Relaxed structures: amorphous Si70Al30 oxide

A learned potential made each cell by melting and quenching, and DFT then relaxed it at 0 K.

A cell of the glass, with its volume free (Al10O65Si25), relaxed in r2SCAN+rVV10:
100
Lattice="11.122 0 0 0 11.122 0 0 0 11.122" pbc="T T T"
O 7.016 6.556 0.139
O 3.178 10.508 0.3
O 5.407 1.481 0.5
O 2.511 4.319 0.71
O 5.324 4.6 0.731
Si 1.082 5.09 0.68
Al 9.154 3.864 0.753
Si 1.937 9.674 0.883
O 10.914 4.118 1.138
O 9.156 7.496 1.181
O 8.986 11.119 1.202
Si 3.907 4.638 1.529
O 1.163 6.295 1.725
O 0.989 10.685 1.736
O 2.52 8.522 1.864
Al 5.727 0.986 2.114
O 3.766 6.153 2.065
O 6.587 10.613 2.138
Si 2.445 7.031 2.431
O 8.926 3.714 2.51
Si 8.119 10.602 2.491
O 10.683 1.572 2.741
O 6.792 2.254 2.667
O 4.036 3.508 2.667
O 2.053 1.828 2.809
Al 10.697 3.283 2.79
Si 0.896 0.672 2.883
Al 9.481 7.6 2.873
O 8.687 9.192 3.124
O 4.459 0.899 3.358
Si 3.456 2.246 3.481
Si 7.654 3.251 3.521
O 11.013 7.861 3.613
O 0.439 4.244 3.853
O 8.647 6.557 3.963
O 2.299 6.979 4.03
O 8.231 0.121 4.1
O 6.965 4.587 4.085
O 1.014 11.009 4.274
O 8.365 2.539 4.807
Si 0.926 7.451 4.77
Al 8.625 9.632 4.89
Si 7.788 5.684 4.987
O 3.591 2.36 5.064
Al 4.553 0.932 5.358
Si 7.808 1.138 5.409
Si 0.656 4.582 5.395
O 6.233 1.096 5.601
O 10.134 9.775 5.599
Si 0.543 10.17 5.568
O 0.405 6.175 5.66
O 1.321 8.742 5.689
O 2.164 4.23 5.836
O 7.324 9.06 5.821
O 6.775 6.558 5.887
O 8.671 4.937 6.122
O 10.826 3.62 6.321
O 3.555 0.093 6.513
O 8.621 0.568 6.659
O 0.863 0.063 6.798
Si 7.342 7.774 6.797
Si 9.547 4.131 7.197
O 8.957 7.622 7.176
Si 2.586 3.715 7.298
Si 2.3 0.543 7.411
O 4.219 3.937 7.489
O 2.231 2.162 7.684
O 8.681 3.084 8.046
O 6.557 7.705 8.209
Al 8.57 10.807 8.155
O 1.805 4.813 8.261
O 7.002 10.169 8.33
O 10.235 5.036 8.367
O 0.298 7.272 8.363
Si 9.91 7.905 8.441
O 10.085 9.594 8.604
Si 0.533 5.685 8.774
O 2.144 10.692 8.802
Si 5.015 3.812 8.864
O 4.5 0.596 9.219
O 6.213 2.575 9.214
Si 6.358 8.997 9.21
O 5.777 5.138 9.345
Al 8.036 2.58 9.548
Al 0.524 10.172 9.529
O 8.455 0.74 9.618
O 4.81 9.043 9.583
O 9.2 7.299 9.759
Al 3.677 10.314 9.788
O 4.019 3.096 9.937
Si 4.96 1.76 10.152
O 10.904 0.364 10.38
O 0.645 5.63 10.377
O 7.361 8.925 10.555
O 7.781 4.171 10.781
Si 6.433 5.161 10.837
O 1.083 9.078 10.752
Si 9.481 0.729 10.952
Si 8.224 7.625 11.013
O 9.257 2.351 11.057
